Relaxed point defects in TiCr2 (Fd-3m)

Each is one defect in a periodic cell, named by the atoms that it adds and removes. Nearby atoms may have rearranged, and its site needn't be the most stable one. Unless it was free, the lattice is the bulk crystal's, which may come from another functional.

Ge in place of one Ti atom (Cr32GeTi15), relaxed in r2SCAN:
48
Lattice="-6.8229 6.8229 0 0 -6.8229 -6.8229 -6.8229 0 6.8229" pbc="T T T"
Cr -1.696 -5.123 -6.812
Cr -5.121 -1.699 -6.812
Cr -1.696 -6.811 -5.124
Cr -3.405 -5.111 -5.112
Cr -5.108 -3.407 -5.112
Cr -6.809 -1.699 -5.124
Ti -0.841 -4.268 -4.269
Ti -4.266 -0.843 -4.269
Cr -5.108 -5.111 -3.408
Cr -3.405 -3.408 -3.409
Cr -8.516 -1.695 -3.417
Cr -6.809 0.012 -3.414
Cr -5.121 1.699 -3.414
Ti -5.966 -2.556 -2.557
Ti -9.376 0.855 -2.557
Cr -5.121 -6.811 -1.7
Cr -6.809 -5.123 -1.7
Cr -8.516 -3.416 -1.696
Cr -10.237 -1.695 -1.696
Cr -3.405 -1.703 -1.705
Cr -5.108 -0.001 -1.705
Cr -6.821 1.712 -1.705
Cr -8.524 3.415 -1.705
Ti -7.673 -0.853 -0.854
Ti -4.256 2.564 -0.854
Ti -4.266 -4.268 -0.844
Ti -0.841 -0.843 -0.844
Cr -6.809 -3.413 0.011
Cr -5.108 -1.704 -0.002
Cr -10.233 0.012 0.011
Cr -3.405 -0.001 -0.002
Cr -8.524 1.712 -0.002
Cr -6.821 3.415 -0.002
Ti -9.376 -2.556 0.854
Ge -12.788 0.856 0.855
Ti -5.965 0.856 0.855
Ti -9.376 4.267 0.856
Cr -5.121 -3.413 1.698
Cr -6.821 -1.704 1.711
Cr -8.524 -0.001 1.711
Cr -10.233 1.699 1.698
Ti -4.256 -0.853 2.563
Ti -7.674 2.564 2.563
Cr -8.524 -1.704 3.414
Cr -6.821 -0.001 3.414
Cr -10.237 3.407 3.406
Ti -9.376 0.857 4.266
Ti -12.787 4.267 4.266

Ge in place of one Cr atom (Cr31GeTi16), relaxed in r2SCAN:
48
Lattice="-6.8229 6.8229 0 0 -6.8229 -6.8229 -6.8229 0 6.8229" pbc="T T T"
Ti -0.862 -4.262 -4.262
Ti -4.262 -0.862 -4.262
Cr -3.411 -3.411 -3.411
Cr -8.489 -1.666 -3.382
Cr -1.705 -1.705 -3.408
Cr -6.823 0 -3.411
Cr -5.157 1.666 -3.441
Ti -5.961 -2.56 -2.56
Ti -9.383 0.862 -2.56
Cr -8.489 -3.382 -1.666
Cr -1.705 -3.408 -1.705
Cr -10.204 -1.666 -1.666
Cr -3.408 -1.705 -1.705
Cr -5.113 0.003 -1.699
Cr -6.82 1.71 -1.699
Ti -4.262 -4.262 -0.862
Ti -0.86 -0.86 -0.86
Ti -7.665 -0.842 -0.842
Ti -4.268 2.555 -0.836
Cr -6.823 -3.411 0
Cr -5.113 -1.699 0.003
Cr -10.234 0 0
Cr -3.411 0 0
Cr -8.522 1.71 0.003
Cr -1.71 1.699 -0.003
Cr -6.823 3.411 0
Cr -5.124 5.113 -0.003
Ti -12.803 0.842 0.842
Ti -9.378 4.268 0.836
Ti -9.383 -2.56 0.862
Ti -5.963 0.86 0.86
Cr -5.157 -3.441 1.666
Cr -6.82 -1.699 1.71
Cr -8.522 0.003 1.71
Cr -1.71 -0.003 1.699
Cr -10.264 1.666 1.666
Cr -3.415 1.705 1.705
Cr -5.118 3.408 1.705
Cr -6.826 5.113 1.699
Ti -4.268 -0.836 2.555
Ti -7.659 2.555 2.555
Cr -6.823 0 3.411
Cr -5.118 1.705 3.408
Ge -10.234 3.411 3.411
Ti -9.378 0.836 4.268
Ti -12.81 4.268 4.268
Cr -5.124 -0.003 5.113
Cr -6.826 1.699 5.113
